Relaxed structures: amorphous SiO2/HfO2 with an oxide layer of 75% Ba and 25% Mo

Each slab has the added oxide between SiO2 below and HfO2 above. Learned potentials melted, quenched and relaxed it. DFT then relaxed only its middle, for up to 12 steps.

A slab (Ba6Hf24Mo2O108Si24), relaxed in r2SCAN:
164
Lattice="10.5 0 0 0 10.5 0 0 0 30" pbc="T T F"
O 7.371 4.934 5.41
O 4.651 5.591 5.383
O 2.756 3.813 5.619
O 6.246 7.569 5.597
O 1.428 1.684 5.658
O 9.384 2.866 5.652
O 9.777 0.232 5.922
Si 6.162 5.963 5.9
O 4.251 1.66 6.084
Si 10.389 1.69 6.226
Si 8.045 3.649 6.239
Si 3.29 5.213 6.201
O 2.093 6.323 6.213
O 6.211 10.37 6.223
Si 2.782 2.344 6.306
O 6.855 2.518 6.262
O 8.3 8.687 6.37
Si 6.706 8.83 6.543
O 0.492 8.458 6.561
Si 5.757 1.38 6.698
Si 9.676 9.382 6.806
Si 1.117 7.121 7.252
O 6.214 5.723 7.505
O 8.59 4.231 7.679
O 3.717 4.89 7.731
O 10.267 6.33 7.738
O 10.495 1.789 7.858
O 2.528 2.356 7.925
O 6.161 8.542 8.04
O 5.701 1.542 8.31
O 9.468 9.701 8.377
O 0.676 4.146 8.543
Si 9.78 4.975 8.504
Si 5.046 5.304 8.537
O 2.06 7.514 8.523
Si 1.121 2.605 8.699
Si 5.255 8.231 9.342
O 4.851 6.647 9.434
O 5.389 4.018 9.461
O 3.855 9.097 9.466
O 1.206 9.941 9.523
Si 2.261 8.694 9.621
Si 5.515 2.392 9.664
Si 10.079 10.199 9.774
O 9.344 1.142 10.007
O 9.392 5.211 10.052
O 1.507 2.203 10.209
O 4.245 1.777 10.444
O 6.888 2.279 10.519
O 6.168 8.617 10.628
Si 8.262 1.653 11.106
O 2.093 8.106 11.107
O 9.616 9.399 11.093
Si 2.795 2.006 11.229
O 7.596 6.415 11.297
Si 9.132 5.92 11.49
O 1.719 5.666 11.844
O 10.176 7.102 11.819
O 9.049 2.755 11.931
O 3.108 3.489 11.871
Si 6.683 7.637 11.86
O 7.806 0.459 12.086
Si 1.27 7.186 12.203
O 2.522 0.882 12.303
Si 8.779 9.699 12.482
O 5.398 7.104 12.591
Ba 3.986 9.344 12.746
Si 2.131 4.428 12.803
O 7.682 8.513 12.807
Ba 5.372 4.612 12.921
O 9.14 5.019 12.859
O 0.826 3.5 13.094
Si 9.7 3.508 13.204
O 1.679 7.779 13.618
O 9.637 9.924 13.781
O 2.965 4.914 14.039
O 9.367 2.842 14.593
O 4.988 0.489 14.726
Ba 0.989 0.812 14.91
O 5.413 3.117 15.158
O 4.81 8.398 15.183
O 5.253 5.825 15.305
Ba 8.664 8.325 15.757
Ba 2.696 6.852 15.872
Mo 4.972 9.889 16.064
Ba 7.803 1.998 16.331
Mo 5.205 4.413 16.317
O 6.75 9.97 16.635
O 10.231 10.006 16.633
O 3.274 10.075 16.676
O 3.429 4.532 16.809
O 6.965 4.506 16.855
O 5.031 8.678 18.339
O 5.112 0.674 18.446
O 5.159 3.415 18.367
O 1.631 8.635 18.403
O 8.517 8.637 18.394
O 8.498 0.681 18.538
O 8.715 3.377 18.507
O 1.549 5.918 18.492
O 5.113 5.878 18.513
O 1.583 0.671 18.566
O 1.512 3.426 18.562
O 8.681 5.895 18.591
Hf 10.368 9.89 18.623
Hf 6.829 9.849 18.835
Hf 3.27 9.88 18.831
Hf 3.277 4.574 18.878
Hf 6.939 4.633 18.922
Hf 10.359 4.59 19.021
Hf 5.112 1.999 19.998
Hf 1.579 7.306 20.009
Hf 5.064 7.274 19.988
Hf 8.597 7.321 20.025
Hf 1.571 2.002 20.064
Hf 8.627 1.987 20.078
O 6.795 8.399 20.247
O 10.333 8.41 20.157
O 3.383 3.114 20.254
O 6.856 3.131 20.272
O 3.343 8.406 20.262
O 10.318 0.647 20.443
O 10.338 3.181 20.443
O 3.366 0.628 20.478
O 6.804 0.615 20.489
O 3.326 5.889 20.467
O 6.848 5.916 20.502
O 10.378 5.907 20.54
O 1.591 1.789 22.173
O 5.086 1.788 22.167
O 8.595 1.791 22.165
O 1.592 7.038 22.169
O 5.089 7.039 22.169
O 8.592 7.042 22.167
O 1.59 4.516 22.363
O 5.087 4.517 22.358
O 8.589 4.519 22.36
O 1.592 9.765 22.361
O 5.088 9.767 22.365
O 8.591 9.771 22.361
Hf 3.339 0.385 22.658
Hf 6.84 0.384 22.652
Hf 10.343 0.387 22.654
Hf 3.338 5.637 22.654
Hf 6.838 5.636 22.653
Hf 10.339 5.636 22.653
Hf 8.589 3.05 23.748
Hf 5.088 3.05 23.748
Hf 8.591 8.303 23.749
Hf 1.589 3.052 23.755
Hf 1.59 8.301 23.752
Hf 5.089 8.3 23.753
O 3.34 1.762 24.127
O 6.84 1.761 24.118
O 10.34 1.761 24.125
O 3.339 7.011 24.125
O 6.841 7.011 24.121
O 10.34 7.013 24.121
O 3.339 4.203 24.18
O 6.836 4.2 24.174
O 10.337 4.202 24.178
O 3.338 9.452 24.185
O 6.84 9.452 24.178
O 10.34 9.454 24.179

A slab (Ba6Hf24Mo2O108Si24), relaxed in r2SCAN:
164
Lattice="10.5 0 0 0 10.5 0 0 0 30" pbc="T T F"
O 0.847 8.879 5.123
O 0.932 1.259 5.338
O 0.265 6.257 5.45
O 2.784 7.264 5.465
Si 1.23 7.497 5.893
O 1.045 3.868 6.043
Si 0.783 10.255 5.974
O 8.918 4.305 6.112
O 5.348 8.243 6.075
O 4.71 5.647 6.203
Si 4.135 7.156 6.322
Si 10.377 4.962 6.356
Si 1.398 2.364 6.467
O 9.794 10.191 6.57
O 8.168 1.87 6.693
O 2.973 2.084 6.769
O 4.761 0.127 6.859
O 6.418 3.913 6.89
O 2.071 10.156 6.992
Si 7.937 3.423 7.067
Si 5.804 9.42 7.143
O 7.31 9.97 7.075
Si 8.584 0.428 7.317
Si 3.33 0.616 7.398
Si 5.347 4.935 7.518
O 1.03 7.616 7.522
O 0.608 2.029 7.848
O 10.328 5.417 7.919
O 3.703 7.353 7.881
O 4.253 4.157 8.428
O 5.888 6.121 8.54
O 8.192 3.64 8.64
O 5.713 8.797 8.647
Si 0.256 6.779 8.687
O 9.165 0.664 8.839
Si 4.938 7.411 8.937
O 3.46 0.611 9.006
Si 10.426 1.592 9.251
O 1.55 6.479 9.661
O 9.675 7.405 9.711
O 2.621 2.82 10.047
Si 3.868 3.852 10.011
O 1.009 0.718 10.078
O 6.188 0.929 10.113
Si 2.566 1.2 10.248
O 10.064 2.879 10.172
Si 8.668 3.708 10.163
O 4.192 7.422 10.325
O 8.697 5.235 10.655
Si 2.741 6.651 10.727
O 5.048 3.223 10.945
O 3.369 5.137 10.892
Si 6.292 2.126 11.104
O 7.634 3.014 11.149
Si 9.223 6.668 11.129
Ba 5.04 9.653 11.484
O 3.06 0.723 11.674
O 8.199 7.723 11.819
O 2.409 7.512 12.005
O 10.393 6.398 12.199
O 6.253 1.542 12.68
O 5.841 7.49 13
Ba 0.67 9.182 13.002
Si 7.285 8.07 13.162
O 9.032 1.064 13.274
O 7.176 9.705 13.318
O 1.272 4.382 13.549
Si 7.49 0.822 13.555
Ba 3.251 2.53 13.613
Si 0.391 5.723 13.66
Ba 3.719 6.329 13.933
O 9.419 5.253 14.363
O 1.016 6.936 14.487
O 8.178 7.635 14.468
O 1.859 0.238 14.574
Ba 10.118 2.545 15.037
O 7.163 1.292 15.093
Si 8.474 6.227 15.267
O 3.779 8.884 15.413
O 4.905 3.716 15.492
O 3.938 1.067 15.718
O 7.157 5.498 15.723
Si 2.907 10.284 15.721
Hf 5.651 1.943 16.295
O 3.862 6.143 16.382
O 9.356 6.816 16.542
O 0.803 4.606 16.628
O 10.441 0.468 16.694
Hf 5.547 5.172 16.938
Ba 8.108 9.399 16.884
Hf 3.739 7.948 17.21
O 2.345 9.8 17.189
O 6.034 0.279 17.404
Mo 0.374 6.069 17.403
O 5.8 7.301 17.477
O 6.312 3.31 17.605
O 1.762 7.129 17.631
Mo 0.646 0.376 18.322
O 1.951 1.568 18.566
O 10.148 5.599 18.923
O 10.195 9.313 18.905
O 9.912 1.523 18.991
O 4.693 5.229 18.989
O 4.409 8.786 19.038
O 7.199 5.384 19.099
O 4.603 1.888 19.193
Hf 5.772 0.125 19.374
O 7.229 9.097 19.44
Hf 6.136 7.124 19.55
Hf 6.097 3.496 19.655
O 7.121 1.524 19.847
O 2.333 3.621 20.406
O 2.383 7.009 20.362
O 2.06 10.386 20.361
Hf 3.067 1.778 20.455
Hf 3.371 5.273 20.631
Hf 8.811 5.385 20.625
Hf 9.021 8.741 20.627
Hf 8.915 2.025 20.708
Hf 3.191 8.774 20.715
O 7.665 7.112 20.839
O 7.625 3.701 20.897
O 4.64 0.015 21.094
O 10.042 3.666 21.116
O 4.843 7.085 21.102
O 10.082 7.125 21.135
O 9.602 0.114 21.192
O 4.808 3.706 21.166
O 3.552 1.865 22.759
O 8.799 1.864 22.755
O 3.547 5.357 22.761
O 8.796 5.357 22.763
O 3.55 8.856 22.762
O 8.798 8.854 22.761
O 0.824 1.86 22.956
O 6.075 1.859 22.951
O 0.822 5.359 22.964
O 6.073 5.358 22.958
O 0.824 8.856 22.959
O 6.074 8.857 22.956
Hf 4.962 0.109 23.245
Hf 10.212 0.108 23.242
Hf 4.958 3.608 23.244
Hf 10.209 3.608 23.248
Hf 4.959 7.106 23.245
Hf 10.209 7.108 23.251
Hf 2.296 1.859 24.343
Hf 7.546 1.859 24.34
Hf 2.295 5.357 24.348
Hf 7.544 5.357 24.346
Hf 2.295 8.857 24.346
Hf 7.544 8.857 24.344
O 3.59 0.11 24.715
O 8.838 0.111 24.709
O 3.587 3.608 24.717
O 8.838 3.607 24.72
O 3.587 7.107 24.716
O 8.836 7.108 24.721
O 1.149 0.109 24.769
O 6.399 0.11 24.769
O 1.147 3.606 24.775
O 6.397 3.607 24.769
O 1.146 7.11 24.779
O 6.396 7.109 24.771
